Relaxed structures: Pmc21 ScAlN2(100) [wurtzite (11-20)] on P63/mmc WSe2(0001)

2 cells of ScAlN2(100) on 6 of WSe2(0001), with [010] along [1-100]; the film is strained by +0.3% and −3.4% in the plane and +1.8% along its normal. The learned potential PET-MAD placed the film on the substrate, for up to three pairs of terminations. DFT then relaxed up to 6 Å on each side of the interface, with the rest of the substrate held and the rest of the film rigid, and the same atoms of each slab alone.

The interface (24 Al, 48 N, 24 Sc, 48 Se and 24 W atoms), relaxed in r2SCAN+rVV10:
168
Lattice="0 5.7146 0 -9.8979 0 0 0 0 60.48" pbc="T T F"
Se -8.242 0.946 7.908
Se -4.942 0.946 7.908
Se -1.643 0.946 7.908
Se -9.892 3.803 7.908
Se -6.592 3.803 7.908
Se -3.293 3.803 7.908
W -9.894 1.898 9.571
W -6.595 1.898 9.571
W -3.296 1.898 9.571
W -8.245 4.755 9.571
W -4.945 4.755 9.571
W -1.646 4.755 9.571
Se -8.245 0.945 11.232
Se -4.945 0.945 11.232
Se -1.646 0.945 11.232
Se -9.894 3.803 11.232
Se -6.595 3.803 11.232
Se -3.296 3.803 11.232
Se -6.599 1.905 14.547
Se -3.299 1.905 14.547
Se 0 1.905 14.547
Se -8.248 4.762 14.547
Se -4.949 4.762 14.547
Se -1.65 4.762 14.547
W -8.248 0.952 16.214
W -4.949 0.952 16.214
W -1.65 0.952 16.214
W -6.599 3.81 16.214
W -3.299 3.81 16.214
W 0 3.81 16.214
Se -6.599 1.905 17.88
Se -3.299 1.905 17.88
Se 0 1.905 17.88
Se -8.248 4.762 17.88
Se -4.949 4.762 17.88
Se -1.65 4.762 17.88
Se -8.248 0.952 21.089
Se -4.949 0.952 21.089
Se -1.65 0.952 21.089
Se -6.599 3.81 21.089
Se -3.299 3.81 21.089
Se 0 3.81 21.089
W -6.599 1.905 22.755
W -3.299 1.905 22.755
W 0 1.905 22.755
W -8.248 4.762 22.755
W -4.949 4.762 22.755
W -1.65 4.762 22.755
Se -8.248 0.952 24.422
Se -4.949 0.952 24.422
Se -1.65 0.952 24.422
Se -6.599 3.81 24.422
Se -3.299 3.81 24.422
Se 0 3.81 24.422
Se -6.637 1.899 27.698
Se -3.344 1.91 27.699
Se -0.04 1.925 27.706
Se -8.29 4.774 27.701
Se -4.989 4.764 27.698
Se -1.691 4.78 27.705
W -8.288 0.966 29.37
W -4.989 0.952 29.372
W -1.694 0.979 29.369
W -6.639 3.801 29.358
W -3.342 3.81 29.365
W -0.041 3.83 29.372
Se -8.27 4.769 31.026
Se -4.998 4.751 31.029
Se -1.703 4.788 31.027
Se -6.634 1.905 31.054
Se -3.349 1.911 31.054
Se -0.039 1.923 31.05
Sc -7.443 0.006 33.912
Sc -9.892 3.65 33.911
Sc -4.897 3.715 33.932
Sc -2.398 5.713 33.934
N -2.075 3.718 34.092
N -6.997 3.771 34.091
N -9.536 5.64 34.089
N -4.486 5.675 34.098
Al -5.014 0.901 35.64
N -6.898 1.023 35.576
N -1.942 1.02 35.619
N -9.365 2.662 35.588
N -4.426 2.673 35.607
Al -7.483 2.8 35.637
Al -0.067 0.89 35.662
Al -2.547 2.787 35.663
N -9.562 0.049 37.349
Sc -7.409 0.011 37.303
Sc -2.484 0.002 37.316
N -4.638 0.051 37.342
N -7.107 3.64 37.341
N -2.145 3.641 37.349
Sc -9.887 3.684 37.305
Sc -4.956 3.683 37.313
Al -5.048 0.914 39.009
Al -0.099 0.914 39.009
N -6.915 1.027 39.008
N -1.966 1.027 39.008
N -9.391 2.663 39.008
N -4.442 2.663 39.008
Al -7.523 2.776 39.007
Al -2.574 2.776 39.007
N -9.6 0.049 40.699
Sc -7.439 0.01 40.699
N -4.651 0.049 40.699
Sc -2.49 0.01 40.699
N -7.127 3.641 40.698
N -2.178 3.641 40.698
Sc -4.966 3.68 40.699
Sc -0.017 3.68 40.699
Al -5.048 0.914 42.39
Al -0.099 0.914 42.39
N -6.915 1.027 42.389
N -1.966 1.027 42.389
N -9.391 2.663 42.389
N -4.442 2.663 42.389
Al -7.523 2.776 42.389
Al -2.574 2.776 42.389
N -9.6 0.049 44.08
Sc -7.439 0.01 44.08
N -4.651 0.049 44.08
Sc -2.49 0.01 44.08
N -7.127 3.641 44.08
N -2.178 3.641 44.08
Sc -4.966 3.68 44.08
Sc -0.017 3.68 44.08
Al -5.048 0.914 45.771
Al -0.099 0.914 45.771
N -6.915 1.027 45.77
N -1.966 1.027 45.77
N -9.391 2.663 45.771
N -4.442 2.663 45.771
Al -7.523 2.776 45.77
Al -2.574 2.776 45.77
N -9.6 0.049 47.462
Sc -7.439 0.01 47.462
N -4.651 0.049 47.462
Sc -2.49 0.01 47.462
N -7.127 3.641 47.461
N -2.178 3.641 47.461
Sc -4.966 3.68 47.461
Sc -0.017 3.68 47.461
Al -5.05 0.928 49.121
Al -0.101 0.928 49.121
Al -7.525 2.761 49.12
Al -2.576 2.761 49.12
N -6.92 1.006 49.17
N -1.971 1.006 49.17
N -9.396 2.683 49.17
N -4.447 2.683 49.17
N -9.567 0.069 50.797
N -4.618 0.069 50.797
N -7.093 3.621 50.796
N -2.144 3.621 50.796
Sc -4.959 3.721 50.88
Sc -0.01 3.721 50.88
Sc -7.434 5.683 50.88
Sc -2.485 5.683 50.88
Al -5.124 1.119 52.244
Al -0.175 1.119 52.244
Al -7.599 2.57 52.242
Al -2.65 2.57 52.242
N -6.873 0.968 52.547
N -1.924 0.968 52.547
N -9.348 2.721 52.548
N -4.399 2.721 52.548

The strained slab of Pmc21 ScAlN2(100) [wurtzite (11-20)] alone (24 Al, 48 N and 24 Sc atoms), relaxed in r2SCAN+rVV10:
96
Lattice="0 5.7146 0 -9.8979 0 0 0 0 32" pbc="T T F"
Sc -7.407 0.004 6.701
Sc -2.457 0.004 6.702
Sc -9.881 3.696 6.701
Sc -4.932 3.696 6.701
N -7.025 3.74 6.829
N -2.076 3.74 6.828
N -9.5 5.675 6.83
N -4.55 5.675 6.83
Al -5.019 0.899 8.407
Al -0.07 0.899 8.407
N -6.903 1.024 8.365
N -1.954 1.024 8.365
N -9.377 2.677 8.365
N -4.428 2.677 8.365
Al -7.493 2.802 8.406
Al -2.545 2.802 8.406
Sc -7.424 0.013 10.079
Sc -2.475 0.012 10.079
N -9.578 0.056 10.107
N -4.629 0.056 10.107
N -7.104 3.646 10.106
N -2.155 3.646 10.106
Sc -4.95 3.689 10.078
Sc -0.001 3.689 10.078
Al -5.048 0.92 11.775
Al -0.099 0.92 11.775
N -6.915 1.033 11.774
N -1.966 1.033 11.774
N -9.391 2.67 11.774
N -4.442 2.67 11.774
Al -7.523 2.783 11.774
Al -2.574 2.783 11.774
Sc -7.439 0.016 13.465
Sc -2.49 0.016 13.465
N -9.6 0.055 13.465
N -4.651 0.055 13.465
N -7.127 3.647 13.464
N -2.178 3.647 13.464
Sc -4.966 3.686 13.465
Sc -0.017 3.686 13.465
Al -5.048 0.92 15.156
Al -0.099 0.92 15.156
N -6.915 1.033 15.155
N -1.966 1.033 15.155
N -9.391 2.67 15.155
N -4.442 2.67 15.155
Al -7.523 2.783 15.155
Al -2.574 2.783 15.155
Sc -7.439 0.016 16.846
Sc -2.49 0.016 16.846
N -9.6 0.055 16.847
N -4.651 0.055 16.847
N -7.127 3.647 16.846
N -2.178 3.647 16.846
Sc -4.966 3.686 16.846
Sc -0.017 3.686 16.846
Al -5.048 0.92 18.538
Al -0.099 0.92 18.538
N -6.915 1.033 18.537
N -1.966 1.033 18.537
N -9.391 2.67 18.537
N -4.442 2.67 18.537
Al -7.523 2.783 18.536
Al -2.574 2.783 18.536
Sc -7.439 0.016 20.228
Sc -2.49 0.016 20.228
N -9.6 0.055 20.228
N -4.651 0.055 20.228
N -7.127 3.647 20.227
N -2.178 3.647 20.227
Sc -4.966 3.686 20.228
Sc -0.017 3.686 20.228
Al -5.05 0.935 21.887
Al -0.101 0.935 21.887
N -6.92 1.012 21.936
N -1.971 1.012 21.936
N -9.396 2.69 21.936
N -4.447 2.69 21.936
Al -7.525 2.767 21.886
Al -2.576 2.767 21.886
N -9.567 0.075 23.563
N -4.618 0.075 23.563
N -7.093 3.627 23.562
N -2.144 3.627 23.562
Sc -4.959 3.727 23.646
Sc -0.01 3.727 23.646
Sc -7.434 5.69 23.646
Sc -2.485 5.69 23.646
Al -5.124 1.126 25.01
Al -0.175 1.126 25.01
Al -7.599 2.576 25.009
Al -2.65 2.576 25.009
N -6.873 0.974 25.314
N -1.924 0.974 25.314
N -9.348 2.728 25.315
N -4.399 2.728 25.315

The interface (24 Al, 48 N, 24 Sc, 48 Se and 24 W atoms), relaxed in r2SCAN+rVV10:
168
Lattice="0 5.7146 0 -9.8979 0 0 0 0 57.6" pbc="T T F"
Se -8.242 0.946 6.505
Se -4.942 0.946 6.505
Se -1.643 0.946 6.505
Se -9.892 3.803 6.505
Se -6.592 3.803 6.505
Se -3.293 3.803 6.505
W -9.894 1.898 8.169
W -6.595 1.898 8.169
W -3.296 1.898 8.169
W -8.245 4.755 8.169
W -4.945 4.755 8.169
W -1.646 4.755 8.169
Se -8.245 0.945 9.829
Se -4.945 0.945 9.829
Se -1.646 0.945 9.829
Se -9.894 3.803 9.829
Se -6.595 3.803 9.829
Se -3.296 3.803 9.829
Se -6.599 1.905 13.145
Se -3.299 1.905 13.145
Se 0 1.905 13.145
Se -8.248 4.762 13.145
Se -4.949 4.762 13.145
Se -1.65 4.762 13.145
W -8.248 0.952 14.811
W -4.949 0.952 14.811
W -1.65 0.952 14.811
W -6.599 3.81 14.811
W -3.299 3.81 14.811
W 0 3.81 14.811
Se -6.599 1.905 16.477
Se -3.299 1.905 16.477
Se 0 1.905 16.477
Se -8.248 4.762 16.477
Se -4.949 4.762 16.477
Se -1.65 4.762 16.477
Se -8.248 0.952 19.687
Se -4.949 0.952 19.687
Se -1.65 0.952 19.687
Se -6.599 3.81 19.687
Se -3.299 3.81 19.687
Se 0 3.81 19.687
W -6.599 1.905 21.353
W -3.299 1.905 21.353
W 0 1.905 21.353
W -8.248 4.762 21.353
W -4.949 4.762 21.353
W -1.65 4.762 21.353
Se -8.248 0.952 23.019
Se -4.949 0.952 23.019
Se -1.65 0.952 23.019
Se -6.599 3.81 23.019
Se -3.299 3.81 23.019
Se 0 3.81 23.019
Se -0.003 1.879 26.22
Se -8.223 4.756 26.244
Se -1.686 4.751 26.237
Se -6.583 1.901 26.3
Se -3.334 1.898 26.294
Se -4.959 4.768 26.319
W -8.262 0.943 27.919
W -1.649 0.942 27.907
W -0.004 3.801 27.861
W -4.959 0.947 27.998
W -6.615 3.804 27.965
W -3.3 3.803 27.957
Se -0.013 1.925 29.544
Se -6.647 1.898 29.637
Se -3.26 1.894 29.622
Se -8.304 4.75 29.578
Se -1.609 4.749 29.56
Se -4.956 4.739 29.653
N -9.735 1.279 32.522
N -4.823 1.308 32.509
N -7.263 5.263 32.498
N -2.346 5.29 32.526
Al -5.497 5.38 32.735
Al -7.97 1.166 32.777
Al -3.059 1.198 32.761
Al -0.584 5.398 32.8
N -2.542 2.212 34.246
Sc -5.361 2.299 34.176
Sc -0.403 2.303 34.174
Sc -7.818 4.269 34.167
Sc -2.896 4.272 34.181
N -5.025 4.364 34.243
N -7.496 2.206 34.254
N -0.065 4.361 34.256
N -9.803 1.267 35.887
Al -7.931 1.343 35.925
N -4.849 1.266 35.888
Al -2.978 1.345 35.92
Al -5.455 5.228 35.919
Al -0.504 5.226 35.926
N -7.327 5.304 35.885
N -2.376 5.305 35.888
N -7.522 2.224 37.588
N -2.573 2.224 37.588
Sc -5.362 2.263 37.589
Sc -0.413 2.263 37.589
Sc -7.835 4.308 37.589
N -5.047 4.347 37.589
Sc -2.886 4.308 37.589
N -0.098 4.347 37.589
N -9.786 1.247 39.279
N -4.837 1.247 39.279
Al -7.919 1.36 39.279
Al -2.97 1.36 39.279
Al -5.444 5.212 39.28
Al -0.495 5.212 39.28
N -7.311 5.325 39.279
N -2.362 5.325 39.279
N -7.522 2.224 40.97
N -2.573 2.224 40.97
Sc -5.362 2.263 40.97
Sc -0.413 2.263 40.97
Sc -7.835 4.308 40.97
N -5.047 4.347 40.971
Sc -2.886 4.308 40.97
N -0.098 4.347 40.971
N -9.786 1.247 42.661
N -4.837 1.247 42.661
Al -7.919 1.36 42.66
Al -2.97 1.36 42.66
Al -5.444 5.212 42.661
Al -0.495 5.212 42.661
N -7.311 5.325 42.66
N -2.362 5.325 42.66
N -7.522 2.224 44.351
N -2.573 2.224 44.351
Sc -5.362 2.263 44.352
Sc -0.413 2.263 44.352
Sc -7.835 4.308 44.352
N -5.047 4.347 44.352
Sc -2.886 4.308 44.352
N -0.098 4.347 44.352
N -9.786 1.247 46.042
N -4.837 1.247 46.042
Al -7.919 1.36 46.042
Al -2.97 1.36 46.042
Al -5.444 5.212 46.043
Al -0.495 5.212 46.043
N -7.311 5.325 46.042
N -2.362 5.325 46.042
N -7.51 2.224 47.711
N -2.561 2.224 47.711
Sc -5.351 2.264 47.733
Sc -0.402 2.264 47.733
Sc -7.827 4.307 47.732
N -5.035 4.348 47.711
Sc -2.878 4.307 47.732
N -0.086 4.348 47.711
Al -7.882 1.385 49.42
Al -2.933 1.385 49.42
Al -5.409 5.186 49.419
Al -0.46 5.186 49.419
N -9.773 1.255 49.457
N -4.824 1.255 49.457
N -7.299 5.314 49.456
N -2.35 5.314 49.456
N -7.436 2.308 51.006
N -2.487 2.308 51.006
N -4.963 4.258 51.004
N -0.014 4.258 51.004
Sc -5.324 2.279 51.131
Sc -0.376 2.279 51.131
Sc -7.799 4.288 51.128
Sc -2.85 4.288 51.128

The strained slab of Pmc21 ScAlN2(100) [wurtzite (11-20)] alone (24 Al, 48 N and 24 Sc atoms), relaxed in r2SCAN+rVV10:
96
Lattice="0 5.7146 0 -9.8979 0 0 0 0 32" pbc="T T F"
N -9.752 1.307 6.686
N -4.802 1.307 6.686
N -7.277 5.27 6.686
N -2.327 5.27 6.687
Al -7.998 1.164 6.969
Al -3.049 1.164 6.969
Al -5.523 5.413 6.969
Al -0.574 5.412 6.97
N -7.493 2.205 8.438
N -2.545 2.206 8.438
Sc -5.356 2.309 8.353
Sc -0.407 2.31 8.353
Sc -7.83 4.267 8.353
Sc -2.882 4.267 8.354
N -5.02 4.371 8.438
N -0.069 4.371 8.438
N -9.804 1.272 10.07
Al -7.932 1.346 10.108
N -4.855 1.272 10.07
Al -2.983 1.345 10.108
Al -5.457 5.232 10.109
Al -0.507 5.231 10.109
N -7.329 5.305 10.07
N -2.38 5.305 10.07
N -7.526 2.227 11.772
N -2.577 2.227 11.772
Sc -5.365 2.266 11.773
Sc -0.416 2.266 11.773
Sc -7.839 4.311 11.773
Sc -2.89 4.311 11.773
N -5.051 4.35 11.773
N -0.102 4.35 11.773
N -9.79 1.25 13.463
N -4.841 1.25 13.463
Al -7.923 1.363 13.463
Al -2.974 1.363 13.463
Al -5.447 5.215 13.464
Al -0.498 5.215 13.464
N -7.314 5.328 13.463
N -2.365 5.328 13.463
N -7.526 2.227 15.154
N -2.577 2.227 15.154
Sc -5.365 2.266 15.154
Sc -0.416 2.266 15.154
Sc -7.839 4.311 15.154
Sc -2.89 4.311 15.154
N -5.051 4.35 15.155
N -0.102 4.35 15.155
N -9.79 1.25 16.845
N -4.841 1.25 16.845
Al -7.923 1.363 16.844
Al -2.974 1.363 16.844
Al -5.447 5.215 16.846
Al -0.498 5.215 16.846
N -7.314 5.328 16.845
N -2.365 5.328 16.845
N -7.526 2.227 18.535
N -2.577 2.227 18.535
Sc -5.365 2.266 18.536
Sc -0.416 2.266 18.536
Sc -7.839 4.311 18.536
Sc -2.89 4.311 18.536
N -5.051 4.35 18.536
N -0.102 4.35 18.536
N -9.79 1.25 20.226
N -4.841 1.25 20.226
Al -7.923 1.363 20.226
Al -2.974 1.363 20.226
Al -5.447 5.215 20.227
Al -0.498 5.215 20.227
N -7.314 5.328 20.226
N -2.365 5.328 20.226
N -7.513 2.227 21.895
N -2.564 2.227 21.895
Sc -5.354 2.267 21.917
Sc -0.405 2.267 21.917
Sc -7.83 4.31 21.916
Sc -2.881 4.31 21.916
N -5.038 4.351 21.895
N -0.089 4.351 21.895
N -9.776 1.258 23.642
N -4.827 1.258 23.642
Al -7.886 1.388 23.604
Al -2.937 1.388 23.604
Al -5.413 5.189 23.604
Al -0.464 5.189 23.604
N -7.303 5.317 23.64
N -2.354 5.317 23.64
N -7.439 2.311 25.19
N -2.49 2.311 25.19
N -4.966 4.261 25.189
N -0.017 4.261 25.189
Sc -5.328 2.282 25.315
Sc -0.379 2.282 25.315
Sc -7.803 4.291 25.312
Sc -2.854 4.291 25.312
